Relaxed point defects in SnCd30Se22S10 (Cm)

Each is one defect in a periodic cell, named by the atoms that it adds and removes. Nearby atoms may have rearranged, and its site needn't be the most stable one. Unless it was free, the lattice is the bulk crystal's, which may come from another functional.

One interstitial Ag atom (AgCd30S10Se22Sn, net moment 0.7 μB), relaxed in r2SCAN+rVV10 with the lattice free:
64
Lattice="-8.5197 -8.5293 0.0003 -17.0394 0 0.0005 -17.0285 -17.0586 -12.0593" pbc="T T T"
Cd -34.043 -21.359 -12.034
Cd -25.523 -21.217 -12.034
Se -23.404 -17.023 -10.567
Se -36.185 -21.297 -10.524
Se -31.892 -21.255 -10.53
Se -27.666 -21.279 -10.525
Se -23.372 -21.321 -10.531
Se -31.881 -17.023 -10.453
Se -27.72 -17.023 -10.54
Se -19.149 -17.023 -10.507
Cd -23.403 -19.157 -9.026
Cd -27.74 -19.114 -8.991
Cd -27.74 -14.933 -8.991
Cd -23.403 -14.89 -9.026
Cd -36.074 -19.209 -8.943
Cd -31.906 -19.189 -8.898
Cd -14.867 -14.858 -8.899
Cd -19.034 -14.838 -8.944
S -29.802 -14.915 -7.476
Se -25.554 -14.851 -7.501
S -16.971 -14.899 -7.478
Se -21.24 -14.845 -7.508
Se -17.035 -10.666 -7.501
Se -12.72 -10.672 -7.509
S -25.491 -10.618 -7.478
S -21.283 -10.602 -7.476
Cd -33.956 -17.023 -6.084
Cd -29.777 -17.023 -6.043
Cd -25.605 -17.023 -6.008
Cd -21.263 -17.023 -6.031
Cd -29.779 -12.843 -5.992
Cd -17.007 -12.824 -5.991
Cd -25.526 -12.693 -5.991
Cd -21.259 -12.674 -5.993
S -27.648 -12.787 -4.585
S -14.878 -12.8 -4.593
S -23.397 -12.717 -4.593
S -19.128 -12.73 -4.585
S -23.374 -8.494 -4.607
S -19.179 -8.494 -4.579
Se -10.551 -8.494 -4.558
Se -14.898 -8.494 -4.533
Cd -23.307 -10.605 -3.181
Cd -23.307 -6.383 -3.181
Cd -27.687 -10.713 -3.133
Cd -14.879 -10.726 -3.114
Cd -19.166 -10.611 -3.145
Cd -19.166 -6.377 -3.145
Cd -14.879 -6.262 -3.114
Cd -10.648 -6.275 -3.134
Se -25.493 -10.685 -1.594
Se -12.744 -10.654 -1.562
Se -21.262 -10.595 -1.593
Se -17.024 -10.624 -1.589
Se -21.262 -6.393 -1.593
Se -17.024 -6.364 -1.589
Se -12.744 -6.334 -1.562
Se -8.453 -6.303 -1.595
Cd -12.792 -8.494 -0.073
Cd -21.267 -4.297 -0.06
Cd -12.747 -4.162 -0.06
Sn -25.478 -8.494 -0.003
Ag -21.316 -8.494 -0.036
Cd -17.092 -8.494 -0.005
